Relaxed surfaces of Ba4Sb6O19 (I41/amd)

Miller indices refer to the conventional cell with roughly a = 7.5 Å, c = 31.6 Å. A slab's termination, or an adsorbate's site, needn't be the most stable one. Unless it was free, the lattice is the bulk crystal's, which may come from another functional.

A (217) slab (32 Ba, 152 O and 48 Sb atoms), relaxed in r2SCAN with the first 86 atoms held:
232
Lattice="16.7962 0 0 1.6796 19.584 0 0 0 26.5186" pbc="T T F"
Ba 6.813 3.764 11.296
Sb 15.151 3.833 11.282
O 16.155 5.586 11.342
Sb 7.541 13.615 11.268
Sb 15.974 13.656 11.324
O 14.873 15.351 11.307
O 3.619 8.919 11.425
O 13.437 4.939 11.524
O 2.729 2.495 11.583
Ba 14.23 7.534 11.558
Ba 6.813 17.355 11.595
Ba 5.926 7.648 11.709
Sb 15.151 17.322 11.657
O 9.057 12.485 11.847
O 15.117 10.03 11.902
O 8.155 6.063 11.978
O 1.68 6.949 12.115
O 12.417 9.398 12.064
O 15.367 19.232 12.119
Sb 4.199 1.3 12.155
Sb 12.597 1.3 12.155
O 11.507 2.952 12.191
Sb 13.437 11.092 12.155
O 14.457 12.786 12.247
O 8.398 15.235 12.196
O 1.923 16.121 12.332
O 11.757 12.154 12.408
O 1.02 9.699 12.464
Ba 4.152 14.536 12.602
O 5.669 0.105 12.728
Ba 3.265 4.83 12.715
Sb 11.723 4.862 12.653
Ba 12.644 14.65 12.753
O 13.437 17.245 12.787
O 6.459 13.265 12.886
O 12.001 6.833 13.004
Sb 10.9 8.528 12.987
Sb 2.537 8.569 13.042
O 10.719 16.598 12.968
Ba 3.265 18.42 13.014
Sb 11.723 18.351 13.028
O 11.127 0.417 13.143
O 5.039 2.866 13.08
O 9.818 10.179 13.103
O 16.796 14.094 13.052
O 15.367 3.744 13.246
O 5.039 16.744 13.163
O 10.078 19.395 13.273
O 16.155 16.89 13.357
Sb 10.078 12.1 13.499
O 4 7.31 13.64
O 10.078 4.806 13.724
O 3.109 0.873 13.751
O 15.117 7.457 13.834
O 13.437 1.751 13.917
O 7.349 4.2 13.854
O 3.359 10.107 13.945
O 10.337 14.022 13.894
Sb 8.433 5.85 13.969
Ba 16.891 5.781 13.983
O 9.437 7.603 14.029
Sb 17.619 15.631 13.955
Sb 9.255 15.673 14.01
O 8.155 17.368 13.993
O 13.697 10.935 14.111
O 6.718 6.956 14.21
Ba 7.511 9.551 14.244
O 12.807 4.512 14.269
Sb 8.433 19.338 14.344
Ba 16.891 19.371 14.282
Ba 16.004 9.664 14.395
O 2.339 14.502 14.533
O 8.398 12.047 14.589
O 1.436 8.08 14.665
O 6.968 1.665 14.806
Sb 5.879 3.317 14.842
Sb 14.277 3.317 14.842
O 11.757 8.966 14.801
O 5.698 11.415 14.75
Sb 6.718 13.109 14.842
O 4.789 4.969 14.878
O 7.739 14.802 14.933
O 1.68 17.252 14.882
O 12.001 18.137 15.019
O 5.039 14.17 15.095
O 11.098 11.715 15.15
O 4.146 15.367 7.331
O 13.452 12.172 7.407
Ba 1.904 13.991 7.966
O 11.045 0.418 8.106
O 6.522 1.965 8.082
Sb 6.746 8.343 8.129
O 6.778 10.365 8.111
O 12.043 3.477 8.336
O 5.109 13.251 8.33
O 3.815 0.192 8.374
O 2.589 3.163 8.448
Ba 13.445 1.587 8.473
O 1.397 16.269 8.456
O 11.853 17.288 8.626
O 16.315 4.55 8.695
Ba 4.056 5.201 8.739
O 16.557 5.943 8.669
Ba 13.526 15.369 8.745
Ba 12.481 5.717 8.77
O 10.306 6.945 8.765
O 4.844 8.16 8.903
Sb 14.41 11.689 8.884
Sb 5.631 0.632 8.968
Sb 4.832 15.309 9.041
O 15.719 10.337 9.057
O 4.036 10.765 9.13
Sb 5.726 11.647 9.056
O 15.002 4.256 9.239
O 2.314 7.326 9.25
O 5.21 17.232 9.3
Ba 10.041 2.828 9.438
O 1.308 0.856 9.523
O 1.593 10.087 9.542
O 15.163 13.33 9.478
O 8.103 18.64 9.527
Sb 12.636 18.774 9.526
Sb 4.176 18.913 9.543
O 8.385 4.982 9.593
Sb 3.192 9.046 9.578
O 8.435 13.86 9.622
O 7.625 7.936 9.748
Ba 10.639 12.391 9.773
O 14.216 17.693 9.948
Sb 1.638 2.778 9.987
O 3.246 15.003 10.091
Ba 9.96 16.346 10.074
O 13.106 11.214 10.194
O 11.753 14.53 10.187
Sb 9.332 6.496 10.326
O 17.401 14.516 10.296
Sb 1.51 16.294 10.34
O 11.798 0.849 10.434
O 1.877 4.834 10.383
Sb 0.82 6.494 10.364
O 16.555 8.154 10.403
O 2.79 17.885 10.402
O 5.188 1.741 10.528
O 6.015 14.866 10.533
O 6.524 11.873 10.728
O 16.815 17.47 10.674
Sb 16.824 10.089 10.781
O 16.757 2.752 10.91
O 10.838 5.275 10.925
O 4.97 5.456 10.984
O 16.992 11.981 11.041
O 11.442 18.498 11.05
O 14.089 2.2 11.073
O 5.061 19.329 11.215
O 10.018 8.096 11.307
O 1.374 1.73 15.259
Sb 5.017 6.865 15.343
Ba 13.353 6.84 15.428
O 16.475 15.209 15.493
Sb 3.231 0.856 15.647
Ba 6.045 16.768 15.575
O 4.033 18.641 15.613
O 4.218 2.553 15.725
O 15.231 4.801 15.702
O 5.315 8.822 15.706
Sb 4.162 10.52 15.662
Sb 12.603 10.542 15.738
O 10.103 16.106 15.7
Ba 14.09 16.662 15.673
O 6.612 19.418 15.656
Ba 11.46 0.879 15.89
O 8.722 5.722 15.908
O 3.074 12.163 15.917
O 15.451 2.109 16.025
O 9.226 18.939 16.038
O 15.165 18.866 16.084
Sb 3.346 14.11 16.18
O 3.392 6.757 16.385
O 14.104 9.266 16.388
O 13.172 3.07 16.471
O 0.778 6.138 16.461
O 13.612 12.143 16.459
O 3.689 15.997 16.476
O 6.497 3.761 16.631
Sb 1.791 7.878 16.741
O 2.733 9.639 16.662
Sb 2.666 17.658 16.74
Sb 10.698 17.746 16.708
O 18.363 19.333 16.698
O 8.315 9.7 16.837
O 7.018 12.942 16.806
Ba 10.06 8.016 16.897
O 16.862 9.056 16.891
Sb 0.51 1.634 16.968
O 5.979 6.39 17.027
Ba 9.575 11.901 17.183
O 11.571 10.189 17.301
O 1.718 14.01 17.348
O 0.705 3.641 17.393
Sb 16.2 5.134 17.373
Sb 16.908 15.118 17.352
O 11.288 19.509 17.396
O 2.418 1.337 17.546
Sb 7.63 5.285 17.455
O 4.997 10.883 17.483
O 12.277 16.982 17.471
O 15.153 6.702 17.68
O 16.112 13.321 17.726
O 17.961 16.747 17.663
Ba 7.364 1.453 17.854
Sb 14.388 2.415 17.875
Ba 3.891 3.838 17.871
Ba 1.326 11.392 17.933
O 4.34 13.728 17.867
Sb 15.235 8.839 18.019
O 15.416 16.004 18.042
O 9.389 17.464 18.112
Ba 6.49 8.707 18.194
Sb 14.433 12.437 18.158
Sb 5.763 12.513 18.236
O 3.625 18.083 18.317
O 8.229 6.848 18.385
Ba 16.071 18.529 18.391
O 16.055 1.533 18.496
O 14.931 4.14 18.522
O 15.518 10.892 18.469
O 8.208 3.915 18.566
O 1.826 7.768 18.6
O 13.19 1.305 18.709
O 5.011 1.764 18.804
Ba 5.364 19.438 19.309
O 13.342 13.031 19.473

A (217) slab (32 Ba, 152 O and 48 Sb atoms), relaxed in r2SCAN with the first 86 atoms held:
232
Lattice="16.7962 0 0 1.6796 19.584 0 0 0 26.5186" pbc="T T F"
Ba 6.813 3.764 11.296
Sb 15.151 3.833 11.282
O 16.155 5.586 11.342
Sb 7.541 13.615 11.268
Sb 15.974 13.656 11.324
O 14.873 15.351 11.307
O 3.619 8.919 11.425
O 13.437 4.939 11.524
O 2.729 2.495 11.583
Ba 14.23 7.534 11.558
Ba 6.813 17.355 11.595
Ba 5.926 7.648 11.709
Sb 15.151 17.322 11.657
O 9.057 12.485 11.847
O 15.117 10.03 11.902
O 8.155 6.063 11.978
O 1.68 6.949 12.115
O 12.417 9.398 12.064
O 15.367 19.232 12.119
Sb 4.199 1.3 12.155
Sb 12.597 1.3 12.155
O 11.507 2.952 12.191
Sb 13.437 11.092 12.155
O 14.457 12.786 12.247
O 8.398 15.235 12.196
O 1.923 16.121 12.332
O 11.757 12.154 12.408
O 1.02 9.699 12.464
Ba 4.152 14.536 12.602
O 5.669 0.105 12.728
Ba 3.265 4.83 12.715
Sb 11.723 4.862 12.653
Ba 12.644 14.65 12.753
O 13.437 17.245 12.787
O 6.459 13.265 12.886
O 12.001 6.833 13.004
Sb 10.9 8.528 12.987
Sb 2.537 8.569 13.042
O 10.719 16.598 12.968
Ba 3.265 18.42 13.014
Sb 11.723 18.351 13.028
O 11.127 0.417 13.143
O 5.039 2.866 13.08
O 9.818 10.179 13.103
O 16.796 14.094 13.052
O 15.367 3.744 13.246
O 5.039 16.744 13.163
O 10.078 19.395 13.273
O 16.155 16.89 13.357
Sb 10.078 12.1 13.499
O 4 7.31 13.64
O 10.078 4.806 13.724
O 3.109 0.873 13.751
O 15.117 7.457 13.834
O 13.437 1.751 13.917
O 7.349 4.2 13.854
O 3.359 10.107 13.945
O 10.337 14.022 13.894
Sb 8.433 5.85 13.969
Ba 16.891 5.781 13.983
O 9.437 7.603 14.029
Sb 17.619 15.631 13.955
Sb 9.255 15.673 14.01
O 8.155 17.368 13.993
O 13.697 10.935 14.111
O 6.718 6.956 14.21
Ba 7.511 9.551 14.244
O 12.807 4.512 14.269
Sb 8.433 19.338 14.344
Ba 16.891 19.371 14.282
Ba 16.004 9.664 14.395
O 2.339 14.502 14.533
O 8.398 12.047 14.589
O 1.436 8.08 14.665
O 6.968 1.665 14.806
Sb 5.879 3.317 14.842
Sb 14.277 3.317 14.842
O 11.757 8.966 14.801
O 5.698 11.415 14.75
Sb 6.718 13.109 14.842
O 4.789 4.969 14.878
O 7.739 14.802 14.933
O 1.68 17.252 14.882
O 12.001 18.137 15.019
O 5.039 14.17 15.095
O 11.098 11.715 15.15
O 4.146 15.365 7.331
O 13.453 12.17 7.406
Ba 1.904 13.988 7.968
O 11.044 0.418 8.106
O 6.525 1.964 8.084
Sb 6.746 8.342 8.13
O 6.779 10.364 8.111
O 12.043 3.476 8.338
O 5.106 13.249 8.331
O 3.815 0.192 8.373
O 2.589 3.163 8.448
Ba 13.446 1.585 8.475
O 1.396 16.267 8.456
O 11.854 17.286 8.625
O 16.315 4.55 8.695
Ba 4.057 5.2 8.739
O 16.557 5.943 8.669
Ba 13.528 15.369 8.745
Ba 12.482 5.715 8.772
O 10.304 6.945 8.764
O 4.845 8.159 8.905
Sb 14.411 11.689 8.884
Sb 5.631 0.632 8.97
Sb 4.832 15.31 9.041
O 15.72 10.336 9.057
O 4.037 10.763 9.129
Sb 5.727 11.646 9.056
O 15.002 4.257 9.239
O 2.314 7.326 9.249
O 5.209 17.233 9.3
Ba 10.042 2.825 9.44
O 1.308 0.856 9.521
O 1.593 10.087 9.542
O 15.163 13.329 9.478
O 8.104 18.641 9.529
Sb 12.636 18.773 9.526
Sb 4.176 18.913 9.543
O 8.386 4.983 9.591
Sb 3.192 9.045 9.578
O 8.435 13.859 9.621
O 7.626 7.935 9.748
Ba 10.64 12.39 9.773
O 14.216 17.694 9.947
Sb 1.638 2.778 9.987
O 3.246 15.003 10.092
Ba 9.961 16.347 10.075
O 13.107 11.213 10.194
O 11.753 14.53 10.186
Sb 9.332 6.496 10.328
O 17.401 14.515 10.297
Sb 1.51 16.293 10.34
O 11.798 0.849 10.434
O 1.877 4.834 10.382
Sb 0.819 6.494 10.364
O 16.555 8.154 10.403
O 2.789 17.885 10.401
O 5.187 1.742 10.528
O 6.015 14.866 10.532
O 6.524 11.872 10.728
O 16.815 17.47 10.674
Sb 16.824 10.089 10.781
O 16.756 2.752 10.909
O 10.837 5.276 10.924
O 4.971 5.456 10.983
O 16.992 11.981 11.041
O 11.443 18.497 11.049
O 14.088 2.2 11.072
O 5.061 19.329 11.215
O 10.018 8.096 11.306
O 1.373 1.73 15.259
Sb 5.018 6.864 15.344
Ba 13.353 6.84 15.429
O 16.477 15.208 15.494
Sb 3.23 0.857 15.648
Ba 6.05 16.771 15.58
O 4.031 18.641 15.609
O 4.217 2.554 15.725
O 15.231 4.802 15.701
O 5.315 8.821 15.706
Sb 4.162 10.519 15.662
Sb 12.604 10.542 15.738
O 10.08 16.112 15.708
Ba 14.094 16.663 15.674
O 6.608 19.421 15.659
Ba 11.461 0.881 15.898
O 8.722 5.723 15.907
O 3.074 12.163 15.917
O 15.45 2.109 16.024
O 9.218 18.923 16.033
O 15.17 18.871 16.087
Sb 3.347 14.11 16.18
O 3.392 6.759 16.385
O 14.104 9.266 16.388
O 13.172 3.073 16.471
O 0.778 6.14 16.463
O 13.612 12.144 16.459
O 3.691 15.997 16.473
O 6.497 3.76 16.631
Sb 1.791 7.879 16.738
O 2.732 9.64 16.662
Sb 2.669 17.659 16.739
Sb 10.709 17.751 16.706
O 18.364 19.333 16.701
O 8.316 9.7 16.837
O 7.018 12.942 16.806
Ba 10.06 8.016 16.898
O 16.863 9.054 16.893
Sb 0.509 1.635 16.968
O 5.981 6.391 17.027
Ba 9.576 11.903 17.184
O 11.572 10.189 17.301
O 1.72 14.01 17.349
O 0.704 3.642 17.392
Sb 16.199 5.134 17.373
Sb 16.91 15.119 17.354
O 12.265 16.906 17.431
O 11.299 19.51 17.398
O 2.416 1.337 17.546
Sb 7.632 5.282 17.455
O 4.996 10.882 17.483
O 15.152 6.702 17.68
O 16.113 13.323 17.727
O 17.965 16.747 17.664
Ba 7.374 1.443 17.839
Sb 14.387 2.416 17.876
Ba 3.898 3.831 17.879
Ba 1.327 11.394 17.933
O 4.34 13.727 17.867
Sb 15.234 8.84 18.02
O 15.421 16.007 18.046
Ba 6.491 8.706 18.195
Sb 14.434 12.438 18.157
Sb 5.763 12.512 18.236
O 9.444 17.485 18.156
O 3.634 18.081 18.314
O 8.229 6.846 18.386
Ba 16.075 18.533 18.391
O 16.054 1.534 18.496
O 14.931 4.142 18.523
O 15.522 10.893 18.462
O 8.216 3.911 18.56
O 1.831 7.769 18.6
O 13.189 1.307 18.71
O 5.003 1.765 18.806
Ba 5.362 19.443 19.319
O 13.348 13.021 19.481
